Orthorhombic Ca2SiTe4 from first principles

This crystal was modelled from Ca2SnSe4 (Cmmm; itself a constructed crystal) by replacing Sn by Si, then replacing Se by Te.

We optimised the atoms and lattice with plane-wave PBEsol in VASP, keeping the symmetry. We then ran the hybrid HSE06 (VASP) on the result. For comparison we relaxed it with the machine-learned potential PET-OMat-S and mBEEF (VASP).

Computing times, on virtual CPUs of a shared AMD EPYC server
Method | k-points | One run
PBEsol (VASP) | 6×6×10 | 4.2 min on 1 CPU
mBEEF (VASP) | 6×6×10 | 2.6 min on 6 CPUs
HSE06 (VASP) | 6×6×10 | 36 min on 16 CPUs
PET-OMat-S | n/a | under 1 s on 1 CPU
One run is the wall time to compute the 7-atom cell from scratch, at fixed geometry with those k-points, plus any analysis of its bands, orbitals and charges, which differs between methods. HSE06 (VASP) takes its exact exchange from every second k-point along each axis.

HSE06 tends to make a metal's bands too wide and its moments too large, so a GGA is often nearer to measurement. mBEEF is a meta-GGA that was fitted to molecules, solids and adsorption together. The density of states is a broadened average over interpolated bands, and can be 20% or more from the value at the Fermi level itself.

The crystal is orthorhombic (Cmmm). Its primitive cell in extended XYZ format, in Å:
7
Lattice="4.651 -6.2158 0 4.651 6.2158 0 0 0 4.0033" pbc="T T T"
Ca 2.325 3.108 0
Ca 2.325 -3.108 0
Te 2.735 0 0
Te 6.567 0 0
Te 4.651 -2.769 2.002
Te 4.651 2.769 2.002
Si 4.651 0 2.002

Property | PBEsol | HSE06 | PET-OMat-S | mBEEF
Formation energy (eV/atom) | −0.785 | n/a | −0.795 | −0.886
Volume per atom (Å³) | 33.07 | n/a | 34.62 | 34.94
Bulk modulus (GPa) | 31 | n/a | 28 | n/a
Density of states within 0.4 eV of E_F (states/eV per atom) | 0.32 | 0.12 | n/a | 0.13
Shear modulus (GPa) | 17 | n/a | 16 | n/a
Debye temperature from elasticity (K) | 200 | n/a | 194 | n/a

It has no band gap in PBEsol, and the states at the Fermi level are mainly Te p. It has none in HSE06 either.

At 0 K, PET-OMat-S finds no imaginary vibration in a supercell of 14 atoms.